Relaxed crystal structures

Ag5V2O8 (P-4), relaxed in r2SCAN:
{"group": "P-4", "cell": {"a": 6.068, "c": 5.988}, "sites": [["Ag", "1b", 0, 0, 0.5], ["Ag", "4h", 0.2468, 0.5037, 0.2497], ["V", "2g", 0, 0.5, 0.7481], ["O", "4h", 0.1748, 0.6496, 0.91], ["O", "4h", 0.1589, 0.3259, 0.5766]]}

Ag5V2O8 (P1), relaxed in r2SCAN:
{"group": "P1", "cell": {"a": 5.711, "b": 4.748, "c": 9.959, "alpha": 89.55, "beta": 112.25, "gamma": 66.35}, "sites": [["Ag", "1a", 0, 0, 0], ["Ag", "1a", -0.008, 0.0138, 0.5071], ["Ag", "1a", 0.513, 0.8036, 0.4047], ["Ag", "1a", 0.4736, 0.3113, 0.0903], ["Ag", "1a", 0.4624, 0.2252, 0.6026], ["V", "1a", -0.0101, 0.4791, 0.2497], ["V", "1a", -0.0079, 0.5497, 0.7524], ["O", "1a", 0.1822, 0.5805, 0.4051], ["O", "1a", 0.8276, 0.7798, 0.1075], ["O", "1a", 0.7892, 0.446, 0.5993], ["O", "1a", 0.1663, 0.2502, 0.903], ["O", "1a", 0.2123, 0.1465, 0.2078], ["O", "1a", 0.7425, 0.4033, 0.2846], ["O", "1a", 0.7771, 0.8853, 0.7935], ["O", "1a", 0.2271, 0.6195, 0.7115]]}

Ag11V4O16 (P-1), relaxed in r2SCAN:
{"group": "P-1", "cell": {"a": 9.869, "b": 5.009, "c": 10.26, "alpha": 89.75, "beta": 116.07, "gamma": 90.75}, "sites": [["Ag", "1e", 0.5, 0.5, 0], ["Ag", "1b", 0, 0, 0.5], ["Ag", "1h", 0.5, 0.5, 0.5], ["Ag", "2i", 0.2628, 0.0544, 0.4063], ["Ag", "2i", 0.7424, 0.0474, 0.0909], ["Ag", "2i", 0.7651, 0.5438, 0.4056], ["Ag", "2i", 0.2302, 0.5405, 0.091], ["V", "2i", 0.0007, 0.4747, 0.2524], ["V", "2i", 0.5001, 0.9594, 0.2503], ["O", "2i", 0.0907, 0.6798, 0.403], ["O", "2i", 0.9026, 0.668, 0.1056], ["O", "2i", 0.5923, 0.1615, 0.3997], ["O", "2i", 0.4085, 0.1616, 0.1023], ["O", "2i", 0.1328, 0.2945, 0.2249], ["O", "2i", 0.8765, 0.2626, 0.2842], ["O", "2i", 0.6247, 0.7651, 0.2154], ["O", "2i", 0.3748, 0.7583, 0.284]]}

Ag7V8O24 (P2), relaxed in r2SCAN:
{"group": "P2", "cell": {"a": 10.646, "b": 9.885, "c": 5.805, "beta": 111.63}, "sites": [["Ag", "1a", 0, 0.913, 0], ["Ag", "1b", 0, 0.105, 0.5], ["Ag", "1c", 0.5, 0.4026, 0], ["Ag", "1d", 0.5, 0.5945, 0.5], ["Ag", "1b", 0, 0.7465, 0.5], ["Ag", "1c", 0.5, 0.7384, 0], ["Ag", "1d", 0.5, 0.2488, 0.5], ["V", "2e", 0.3062, 0.0837, 0.0118], ["V", "2e", 0.3095, 0.9177, 0.5182], ["V", "2e", 0.8165, 0.5713, 0.0203], ["V", "2e", 0.8048, 0.4036, 0.5116], ["O", "2e", 0.139, 0.0784, 0.8887], ["O", "2e", 0.1415, 0.917, 0.4117], ["O", "2e", 0.6478, 0.5773, 0.9078], ["O", "2e", 0.6347, 0.4188, 0.3926], ["O", "2e", 0.3606, 0.2398, 0.1053], ["O", "2e", 0.3666, 0.7623, 0.6081], ["O", "2e", 0.8777, 0.7263, 0.1044], ["O", "2e", 0.845, 0.245, 0.5731], ["O", "2e", 0.3672, 0.0303, 0.7779], ["O", "2e", 0.3603, 0.9706, 0.2717], ["O", "2e", 0.8667, 0.5092, 0.7806], ["O", "2e", 0.8659, 0.4622, 0.2826]]}

Ag11V12O36 (C2), relaxed in r2SCAN:
{"group": "C2", "cell": {"a": 10.67, "b": 29.779, "c": 5.792, "beta": 111.37}, "sites": [["Ag", "2a", 0, 0.3023, 0], ["Ag", "2a", 0, 0.6344, 0], ["Ag", "2a", 0, 0.9741, 0], ["Ag", "2a", 0, 0.4149, 0], ["Ag", "2a", 0, 0.7458, 0], ["Ag", "2b", 0, 0.036, 0.5], ["Ag", "2b", 0, 0.3636, 0.5], ["Ag", "2b", 0, 0.6978, 0.5], ["Ag", "2b", 0, 0.2496, 0.5], ["Ag", "2b", 0, 0.5832, 0.5], ["Ag", "2b", 0, 0.9198, 0.5], ["V", "4c", 0.308, 0.0285, 0.0105], ["V", "4c", 0.315, 0.3615, 0.0171], ["V", "4c", 0.3159, 0.6905, 0.021], ["V", "4c", 0.3134, 0.3058, 0.5165], ["V", "4c", 0.3045, 0.6348, 0.512], ["V", "4c", 0.3121, 0.9732, 0.5169], ["O", "4c", 0.1418, 0.0269, 0.889], ["O", "4c", 0.1475, 0.3609, 0.9066], ["O", "4c", 0.148, 0.6923, 0.9097], ["O", "4c", 0.146, 0.3063, 0.4073], ["O", "4c", 0.1349, 0.6397, 0.3928], ["O", "4c", 0.145, 0.9732, 0.4094], ["O", "4c", 0.3621, 0.0803, 0.106], ["O", "4c", 0.3699, 0.4131, 0.1071], ["O", "4c", 0.3764, 0.742, 0.1065], ["O", "4c", 0.3678, 0.2541, 0.609], ["O", "4c", 0.3452, 0.5824, 0.5755], ["O", "4c", 0.3686, 0.9216, 0.6075], ["O", "4c", 0.3687, 0.0111, 0.775], ["O", "4c", 0.3681, 0.3441, 0.7723], ["O", "4c", 0.366, 0.6703, 0.7799], ["O", "4c", 0.3676, 0.3229, 0.2728], ["O", "4c", 0.3657, 0.654, 0.2818], ["O", "4c", 0.3625, 0.9906, 0.269]]}

Ag7V8O24 (C2), relaxed in r2SCAN:
{"group": "I2", "cell": {"a": 10.548, "b": 9.928, "c": 11.594, "beta": 111.16}, "sites": [["Ag", "2a", 0, 0.9168, 0], ["Ag", "2b", 0, 0.907, 0.5], ["Ag", "4c", -0.0035, 0.105, 0.2421], ["Ag", "2b", 0, 0.2449, 0.5], ["Ag", "4c", -0.0026, 0.7522, 0.2418], ["V", "4c", 0.3134, 0.0912, 0.0127], ["V", "4c", 0.3104, 0.075, 0.5042], ["V", "4c", 0.3108, 0.9081, 0.2528], ["V", "4c", 0.3048, 0.9277, 0.7632], ["O", "4c", 0.1405, 0.0787, 0.4452], ["O", "4c", 0.1455, 0.0874, 0.9558], ["O", "4c", 0.1409, 0.917, 0.1945], ["O", "4c", 0.1344, 0.9368, 0.7121], ["O", "4c", 0.3697, 0.2459, 0.0613], ["O", "4c", 0.3691, 0.23, 0.5449], ["O", "4c", 0.357, 0.7508, 0.2825], ["O", "4c", 0.3545, 0.7718, 0.8098], ["O", "4c", 0.3684, 0.0114, 0.3891], ["O", "4c", 0.3674, 0.0438, 0.8885], ["O", "4c", 0.3693, 0.9717, 0.1363], ["O", "4c", 0.3579, 0.9714, 0.6396]]}

Ag3V4O12 (C2/m), relaxed in r2SCAN:
{"group": "C2/m", "cell": {"a": 17.007, "b": 3.55, "c": 8.311, "beta": 102.77}, "sites": [["Ag", "2a", 0, 0, 0], ["Ag", "4i", 0.5507, 0, 0.3722], ["V", "4i", 0.316, 0, 0.9288], ["V", "4i", 0.871, 0, 0.2647], ["O", "4i", 0.4102, 0, 0.8959], ["O", "4i", 0.2561, 0, 0.7453], ["O", "4i", 0.3529, 0, 0.2051], ["O", "4i", 0.8074, 0, -0.0045], ["O", "4i", 0.9709, 0, 0.2343], ["O", "4i", 0.8904, 0, 0.4678]]}

Ag7V8O24 (P1), relaxed in r2SCAN:
{"group": "P1", "cell": {"a": 9.036, "b": 7.093, "c": 8.137, "alpha": 88.38, "beta": 103.42, "gamma": 103.38}, "sites": [["Ag", "1a", 0, 0, 0], ["Ag", "1a", 0.0032, 0.5055, 0.0004], ["Ag", "1a", 0.1033, 0.284, 0.3697], ["Ag", "1a", 0.1003, 0.7859, 0.3744], ["Ag", "1a", 0.895, 0.7177, 0.6295], ["Ag", "1a", 0.9096, 0.2234, 0.6309], ["Ag", "1a", 0.5067, 0.1047, 0.4652], ["V", "1a", 0.6423, 0.1717, 0.9332], ["V", "1a", 0.6329, 0.669, 0.9298], ["V", "1a", 0.3636, 0.8341, 0.0706], ["V", "1a", 0.3679, 0.3348, 0.0734], ["V", "1a", 0.7457, 0.4417, 0.2659], ["V", "1a", 0.7464, 0.94, 0.2695], ["V", "1a", 0.2612, 0.5655, 0.7323], ["V", "1a", 0.2583, 0.0647, 0.7365], ["O", "1a", 0.8236, 0.2303, 0.9007], ["O", "1a", 0.8099, 0.7193, 0.8891], ["O", "1a", 0.1822, 0.7777, 0.1041], ["O", "1a", 0.1899, 0.2821, 0.1102], ["O", "1a", 0.526, 0.1404, 0.7412], ["O", "1a", 0.5085, 0.6395, 0.7449], ["O", "1a", 0.4806, 0.8792, 0.2615], ["O", "1a", 0.4887, 0.3493, 0.2634], ["O", "1a", 0.7087, 0.1822, 0.2059], ["O", "1a", 0.7009, 0.6795, 0.2104], ["O", "1a", 0.2991, 0.823, 0.7962], ["O", "1a", 0.2997, 0.3255, 0.796], ["O", "1a", 0.6173, 0.4107, -0.0003], ["O", "1a", 0.6208, 0.9139, 0.0019], ["O", "1a", 0.3889, 0.5942, 0.0131], ["O", "1a", 0.3819, 0.0914, -0.0022], ["O", "1a", 0.9366, 0.5008, 0.2405], ["O", "1a", 0.9373, 0.9922, 0.2565], ["O", "1a", 0.0689, 0.5086, 0.7615], ["O", "1a", 0.067, 0.0084, 0.7457], ["O", "1a", 0.7746, 0.4369, 0.4753], ["O", "1a", 0.7633, 0.9493, 0.4782], ["O", "1a", 0.2253, 0.5614, 0.5241], ["O", "1a", 0.244, 0.0644, 0.5264]]}

Ag7V8O24 (Pm), relaxed in r2SCAN:
{"group": "Pm", "cell": {"a": 17.513, "b": 3.551, "c": 8.117, "beta": 103.1}, "sites": [["Ag", "1a", 0, 0, 0], ["Ag", "1b", 0.5087, 0.5, -0.0142], ["Ag", "1a", 0.5598, 0, 0.3614], ["Ag", "1a", 0.4627, 0, 0.6137], ["Ag", "1b", 0.0479, 0.5, 0.368], ["Ag", "1b", 0.9462, 0.5, 0.6373], ["Ag", "1a", 0.2527, 0, 0.442], ["V", "1a", 0.326, 0, 0.9164], ["V", "1a", 0.6864, 0, 0.0749], ["V", "1b", 0.8169, 0.5, 0.9382], ["V", "1b", 0.1855, 0.5, 0.0562], ["V", "1a", 0.8712, 0, 0.2775], ["V", "1a", 0.131, 0, 0.7268], ["V", "1b", 0.3798, 0.5, 0.25], ["V", "1b", 0.6387, 0.5, 0.7242], ["O", "1a", 0.4166, 0, 0.8846], ["O", "1a", 0.591, 0, 0.0932], ["O", "1b", 0.9066, 0.5, 0.9023], ["O", "1b", 0.098, 0.5, 0.0975], ["O", "1a", 0.2679, 0, 0.725], ["O", "1a", 0.7386, 0, 0.2662], ["O", "1b", 0.7572, 0.5, 0.7475], ["O", "1b", 0.2479, 0.5, 0.2514], ["O", "1a", 0.3574, 0, 0.1942], ["O", "1a", 0.6516, 0, 0.7825], ["O", "1b", 0.8502, 0.5, 0.2133], ["O", "1b", 0.1547, 0.5, 0.7889], ["O", "1a", 0.8052, 0, 1.005], ["O", "1a", 0.1977, 0, -0.0079], ["O", "1b", 0.3169, 0.5, 0.9859], ["O", "1b", 0.6931, 0.5, 0.0063], ["O", "1a", 0.9667, 0, 0.2561], ["O", "1a", 0.0372, 0, 0.7444], ["O", "1b", 0.4747, 0.5, 0.2266], ["O", "1b", 0.5375, 0.5, 0.7483], ["O", "1a", 0.8833, 0, 0.4851], ["O", "1a", 0.1225, 0, 0.5163], ["O", "1b", 0.3921, 0.5, 0.4606], ["O", "1b", 0.6189, 0.5, 0.5161]]}

Ag11V12O36 (C2), relaxed in r2SCAN+U:
{"group": "C2", "cell": {"a": 32.072, "b": 9.884, "c": 5.794, "beta": 111.23}, "sites": [["Ag", "2a", 0, 0.915, 0], ["Ag", "4c", 0.3319, 0.9163, -0.0046], ["Ag", "2b", 0, 0.1151, 0.5], ["Ag", "4c", 0.333, 0.0941, 0.501], ["Ag", "4c", 0.3349, 0.2395, 0.0199], ["Ag", "2b", 0, 0.7457, 0.5], ["Ag", "4c", 0.3337, 0.7626, 0.523], ["V", "4c", 0.099, 0.0953, 0.0095], ["V", "4c", 0.4389, 0.076, 0.0216], ["V", "4c", 0.7743, 0.0854, 0.0166], ["V", "4c", 0.1007, 0.9254, 0.5196], ["V", "4c", 0.4345, 0.9073, 0.5133], ["V", "4c", 0.7742, 0.9207, 0.5166], ["O", "4c", 0.0432, 0.0898, 0.8799], ["O", "4c", 0.3833, 0.0837, 0.9097], ["O", "4c", 0.7187, 0.0852, 0.9074], ["O", "4c", 0.045, 0.9248, 0.4176], ["O", "4c", 0.3786, 0.9254, 0.4015], ["O", "4c", 0.7186, 0.9197, 0.4047], ["O", "4c", 0.1176, 0.2517, 0.0874], ["O", "4c", 0.4596, 0.231, 0.106], ["O", "4c", 0.7926, 0.2386, 0.1225], ["O", "4c", 0.1195, 0.7689, 0.5922], ["O", "4c", 0.4472, 0.7471, 0.5719], ["O", "4c", 0.7933, 0.7678, 0.6227], ["O", "4c", 0.1207, 0.0318, 0.788], ["O", "4c", 0.4558, 0.0123, 0.783], ["O", "4c", 0.7915, 0.0417, 0.7639], ["O", "4c", 0.1169, 0.9882, 0.276], ["O", "4c", 0.4548, 0.967, 0.2843], ["O", "4c", 0.7919, 0.9657, 0.2672]]}

Ag11V4O16 (P1), relaxed in r2SCAN+U:
{"group": "P1", "cell": {"a": 10.082, "b": 4.923, "c": 10.134, "alpha": 89.61, "beta": 115.16, "gamma": 90.43}, "sites": [["Ag", "1a", 0, 0, 0], ["Ag", "1a", 0.4935, 0.4817, 0.0026], ["Ag", "1a", -0.0069, 0.0014, 0.5077], ["Ag", "1a", 0.4892, 0.4987, 0.5032], ["Ag", "1a", 0.2556, 0.0458, 0.4092], ["Ag", "1a", 0.7277, 0.0405, 0.0987], ["Ag", "1a", 0.727, 0.9464, 0.6003], ["Ag", "1a", 0.7528, 0.5507, 0.4116], ["Ag", "1a", 0.2325, 0.549, 0.0899], ["Ag", "1a", 0.2263, 0.4464, 0.5982], ["Ag", "1a", 0.7585, 0.4467, 0.9102], ["V", "1a", -0.0089, 0.4566, 0.2529], ["V", "1a", 0.4916, 0.973, 0.2553], ["V", "1a", -0.0073, 0.5407, 0.7503], ["V", "1a", 0.4908, 0.024, 0.7551], ["O", "1a", 0.0879, 0.6597, 0.4002], ["O", "1a", 0.899, 0.6635, 0.1049], ["O", "1a", 0.8906, 0.3313, 0.6036], ["O", "1a", 0.0864, 0.3439, 0.9], ["O", "1a", 0.5822, 0.1676, 0.4118], ["O", "1a", 0.4106, 0.184, 0.1145], ["O", "1a", 0.3993, 0.8238, 0.6021], ["O", "1a", 0.5795, 0.8167, 0.9047], ["O", "1a", 0.1086, 0.2499, 0.2146], ["O", "1a", 0.8696, 0.2595, 0.2944], ["O", "1a", 0.8741, 0.7471, 0.7929], ["O", "1a", 0.1077, 0.7308, 0.7049], ["O", "1a", 0.6148, 0.7684, 0.2218], ["O", "1a", 0.3617, 0.7717, 0.2811], ["O", "1a", 0.3722, 0.2318, 0.7848], ["O", "1a", 0.6189, 0.22, 0.7232]]}

Ag7V8O24 (C2), relaxed in r2SCAN:
{"group": "I2", "cell": {"a": 10.748, "b": 9.969, "c": 11.4, "beta": 110.72}, "sites": [["Ag", "2a", 0, 0.243, 0], ["Ag", "2b", 0, 0.9065, 0.5], ["Ag", "4c", 0.0004, 0.0884, 0.2447], ["Ag", "2b", 0, 0.2448, 0.5], ["Ag", "4c", 0.0004, 0.7585, 0.2363], ["V", "4c", 0.3142, 0.0872, 0.0064], ["V", "4c", 0.3065, 0.083, 0.5027], ["V", "4c", 0.306, 0.9181, 0.2546], ["V", "4c", 0.3148, 0.9143, 0.7566], ["O", "4c", 0.1397, 0.0756, 0.4459], ["O", "4c", 0.1506, 0.1029, 0.9469], ["O", "4c", 0.1426, 0.9219, 0.2087], ["O", "4c", 0.1496, 0.9119, 0.7031], ["O", "4c", 0.3806, 0.235, 0.0633], ["O", "4c", 0.3529, 0.2361, 0.5515], ["O", "4c", 0.3615, 0.7651, 0.3062], ["O", "4c", 0.3738, 0.761, 0.8044], ["O", "4c", 0.3651, 0.0379, 0.3798], ["O", "4c", 0.3679, 0.0329, 0.8824], ["O", "4c", 0.3604, 0.9658, 0.1295], ["O", "4c", 0.3644, 0.9657, 0.6303]]}

Ag11V12O36 (C2), relaxed in r2SCAN+U:
{"group": "C2", "cell": {"a": 10.8, "b": 9.899, "c": 17.181, "beta": 110.75}, "sites": [["Ag", "4c", 0.0068, 0.908, 0.3308], ["Ag", "4c", 0.0078, 0.0811, 0.1656], ["Ag", "2b", 0, 0.0854, 0.5], ["Ag", "2a", 0, 0.2307, 0], ["Ag", "4c", 0.0031, 0.2362, 0.3311], ["Ag", "4c", 0.0088, 0.7524, 0.157], ["Ag", "2b", 0, 0.7606, 0.5], ["V", "4c", 0.308, 0.0831, 0.0019], ["V", "4c", 0.3205, 0.0813, 0.3376], ["V", "4c", 0.312, 0.0783, 0.6731], ["V", "4c", 0.3156, 0.9111, 0.1708], ["V", "4c", 0.3154, 0.9151, 0.5049], ["V", "4c", 0.307, 0.9087, 0.8378], ["O", "4c", 0.1554, 0.0801, 0.3], ["O", "4c", 0.1472, 0.0804, 0.6352], ["O", "4c", 0.1444, 0.0887, 0.9632], ["O", "4c", 0.1535, 0.9143, 0.1424], ["O", "4c", 0.1504, 0.9163, 0.4662], ["O", "4c", 0.1422, 0.9088, 0.8021], ["O", "4c", 0.3638, 0.2353, 0.0344], ["O", "4c", 0.3746, 0.2366, 0.3688], ["O", "4c", 0.3693, 0.2301, 0.7105], ["O", "4c", 0.3722, 0.7555, 0.2009], ["O", "4c", 0.3691, 0.7605, 0.5378], ["O", "4c", 0.3619, 0.7548, 0.8726], ["O", "4c", 0.376, 0.0279, 0.257], ["O", "4c", 0.3658, 0.0331, 0.5895], ["O", "4c", 0.3629, 0.0302, 0.919], ["O", "4c", 0.3641, 0.9651, 0.0868], ["O", "4c", 0.3714, 0.9648, 0.4233], ["O", "4c", 0.3607, 0.9548, 0.7542]]}

Ag11V12O36 (C2), relaxed in r2SCAN+U:
{"group": "I2", "cell": {"a": 13.818, "b": 9.952, "c": 17.366, "beta": 134.13}, "sites": [["Ag", "2a", 0, 0.912, 0], ["Ag", "4c", 0.0001, 0.9054, 0.3313], ["Ag", "4c", -0.0011, 0.0948, 0.1607], ["Ag", "2b", 0, 0.0976, 0.5], ["Ag", "4c", 0.0072, 0.2399, 0.3334], ["Ag", "4c", -0.0022, 0.7486, 0.1611], ["Ag", "2b", 0, 0.7531, 0.5], ["V", "4c", 0.3143, 0.0821, 0.1123], ["V", "4c", 0.314, 0.07, 0.4408], ["V", "4c", 0.3111, 0.0833, 0.7764], ["V", "4c", 0.31, 0.9025, 0.2712], ["V", "4c", 0.3094, 0.9146, 0.6096], ["V", "4c", 0.31, 0.9199, 0.944], ["O", "4c", 0.148, 0.0784, 0.0193], ["O", "4c", 0.1456, 0.0718, 0.3462], ["O", "4c", 0.1434, 0.083, 0.6833], ["O", "4c", 0.1408, 0.9129, 0.1762], ["O", "4c", 0.1416, 0.9192, 0.5161], ["O", "4c", 0.1416, 0.9241, 0.8537], ["O", "4c", 0.3709, 0.2358, 0.1648], ["O", "4c", 0.3711, 0.2251, 0.4879], ["O", "4c", 0.3672, 0.2381, 0.8247], ["O", "4c", 0.3544, 0.7464, 0.3072], ["O", "4c", 0.3618, 0.7593, 0.6577], ["O", "4c", 0.3638, 0.765, 0.9929], ["O", "4c", 0.3694, 0.0351, 0.048], ["O", "4c", 0.369, 0.0084, 0.3808], ["O", "4c", 0.3649, 0.0298, 0.7133], ["O", "4c", 0.3692, 0.9613, 0.2123], ["O", "4c", 0.3639, 0.9647, 0.547], ["O", "4c", 0.3631, 0.9692, 0.8795]]}

Ag11V12O36 (C2), relaxed in r2SCAN:
{"group": "C2", "cell": {"a": 10.666, "b": 9.942, "c": 17.365, "beta": 111.27}, "sites": [["Ag", "2a", 0, 0.912, 0], ["Ag", "4c", 0.0025, 0.907, 0.3331], ["Ag", "4c", 0.0018, 0.0987, 0.1601], ["Ag", "2b", 0, 0.0921, 0.5], ["Ag", "4c", 0.003, 0.2406, 0.3323], ["Ag", "4c", -0.0046, 0.7495, 0.162], ["Ag", "2b", 0, 0.7541, 0.5], ["V", "4c", 0.3146, 0.0725, 0.0047], ["V", "4c", 0.3132, 0.0814, 0.338], ["V", "4c", 0.3133, 0.0811, 0.6729], ["V", "4c", 0.3123, 0.9121, 0.1731], ["V", "4c", 0.3124, 0.9171, 0.5055], ["V", "4c", 0.304, 0.9071, 0.8354], ["O", "4c", 0.1456, 0.0792, 0.2989], ["O", "4c", 0.1459, 0.0843, 0.6344], ["O", "4c", 0.1485, 0.0701, 0.968], ["O", "4c", 0.1449, 0.9139, 0.1356], ["O", "4c", 0.1446, 0.9187, 0.4676], ["O", "4c", 0.1352, 0.9215, 0.8004], ["O", "4c", 0.3702, 0.2292, 0.0312], ["O", "4c", 0.3681, 0.2361, 0.369], ["O", "4c", 0.3723, 0.2333, 0.7075], ["O", "4c", 0.3666, 0.7568, 0.2029], ["O", "4c", 0.3667, 0.7627, 0.537], ["O", "4c", 0.3448, 0.7499, 0.8558], ["O", "4c", 0.3705, 0.0262, 0.2593], ["O", "4c", 0.3662, 0.0327, 0.59], ["O", "4c", 0.3681, 0.0122, 0.925], ["O", "4c", 0.3681, 0.9658, 0.0943], ["O", "4c", 0.3662, 0.9673, 0.4239], ["O", "4c", 0.361, 0.962, 0.7547]]}

Ag11V12O36 (Cm), relaxed in r2SCAN:
{"group": "Cm", "cell": {"a": 17.724, "b": 10.634, "c": 8.105, "beta": 103.79}, "sites": [["Ag", "2a", 0, 0, 0], ["Ag", "4b", -0.0036, 0.3355, -0.0003], ["Ag", "2a", 0.546, 0, 0.377], ["Ag", "4b", 0.5485, 0.3308, 0.3702], ["Ag", "2a", 0.4424, 0, 0.6313], ["Ag", "4b", 0.4515, 0.3363, 0.6305], ["Ag", "4b", 0.2502, 0.3337, 0.4624], ["V", "2a", 0.3136, 0, 0.9318], ["V", "4b", 0.3178, 0.3328, 0.9333], ["V", "2a", 0.6775, 0, 0.0678], ["V", "4b", 0.6795, 0.3333, 0.0729], ["V", "2a", 0.8722, 0, 0.2644], ["V", "4b", 0.8695, 0.3341, 0.2719], ["V", "2a", 0.1284, 0, 0.7286], ["V", "4b", 0.126, 0.3329, 0.7357], ["O", "2a", 0.4021, 0, 0.8941], ["O", "4b", 0.4064, 0.3323, 0.8985], ["O", "2a", 0.5894, 0, 0.1044], ["O", "4b", 0.5904, 0.3318, 0.1059], ["O", "2a", 0.2523, 0, 0.7454], ["O", "4b", 0.258, 0.3346, 0.7412], ["O", "2a", 0.7376, 0, 0.264], ["O", "4b", 0.7388, 0.3231, 0.2647], ["O", "2a", 0.347, 0, 0.2166], ["O", "4b", 0.35, 0.334, 0.2077], ["O", "2a", 0.6468, 0, 0.7964], ["O", "4b", 0.6471, 0.3336, 0.7946], ["O", "2a", 0.8088, 0, 0.0029], ["O", "4b", 0.8064, 0.333, 0.0034], ["O", "2a", 0.1908, 0, 0.013], ["O", "4b", 0.1883, 0.3341, 0.0006], ["O", "2a", 0.9668, 0, 0.2503], ["O", "4b", 0.964, 0.3362, 0.2555], ["O", "2a", 0.0327, 0, 0.7514], ["O", "4b", 0.0312, 0.3331, 0.7464], ["O", "2a", 0.8802, 0, 0.4759], ["O", "4b", 0.8799, 0.3254, 0.4819], ["O", "2a", 0.1132, 0, 0.52], ["O", "4b", 0.1177, 0.335, 0.524]]}

Ag11V12O36 (Cm), relaxed in r2SCAN:
{"group": "Cm", "cell": {"a": 18.02, "b": 10.62, "c": 8.023, "beta": 104.62}, "sites": [["Ag", "2a", 0, 0, 0], ["Ag", "4b", 0.0017, 0.3395, -0.0029], ["Ag", "4b", 0.5486, 0.3312, 0.3684], ["Ag", "2a", 0.4614, 0, 0.6091], ["Ag", "4b", 0.45, 0.3292, 0.636], ["Ag", "2a", 0.2549, 0, 0.4608], ["Ag", "4b", 0.2508, 0.3327, 0.4535], ["V", "2a", 0.322, 0, 0.9314], ["V", "4b", 0.3208, 0.3336, 0.9334], ["V", "2a", 0.6814, 0, 0.0624], ["V", "4b", 0.6785, 0.3329, 0.0647], ["V", "2a", 0.8725, 0, 0.2755], ["V", "4b", 0.8758, 0.3338, 0.2656], ["V", "2a", 0.1278, 0, 0.7273], ["V", "4b", 0.1307, 0.3341, 0.7231], ["O", "2a", 0.4072, 0, 0.8896], ["O", "4b", 0.4083, 0.3334, 0.9023], ["O", "2a", 0.5946, 0, 0.0892], ["O", "4b", 0.5913, 0.33, 0.097], ["O", "2a", 0.2581, 0, 0.7408], ["O", "4b", 0.2619, 0.332, 0.7376], ["O", "2a", 0.7406, 0, 0.2644], ["O", "4b", 0.7383, 0.3353, 0.2638], ["O", "2a", 0.3514, 0, 0.2016], ["O", "4b", 0.3496, 0.3326, 0.2179], ["O", "2a", 0.6548, 0, 0.7869], ["O", "4b", 0.6484, 0.3322, 0.7909], ["O", "2a", 0.8118, 0, 0.0046], ["O", "4b", 0.8125, 0.3328, 0.0032], ["O", "2a", 0.1882, 0, -0.0001], ["O", "4b", 0.1935, 0.3325, 0.0003], ["O", "2a", 0.9651, 0, 0.264], ["O", "4b", 0.9656, 0.3281, 0.2504], ["O", "2a", 0.0352, 0, 0.7368], ["O", "4b", 0.0359, 0.3434, 0.7328], ["O", "2a", 0.8802, 0, 0.4885], ["O", "4b", 0.8842, 0.3476, 0.4826], ["O", "2a", 0.1198, 0, 0.5137], ["O", "4b", 0.1242, 0.3252, 0.5155]]}
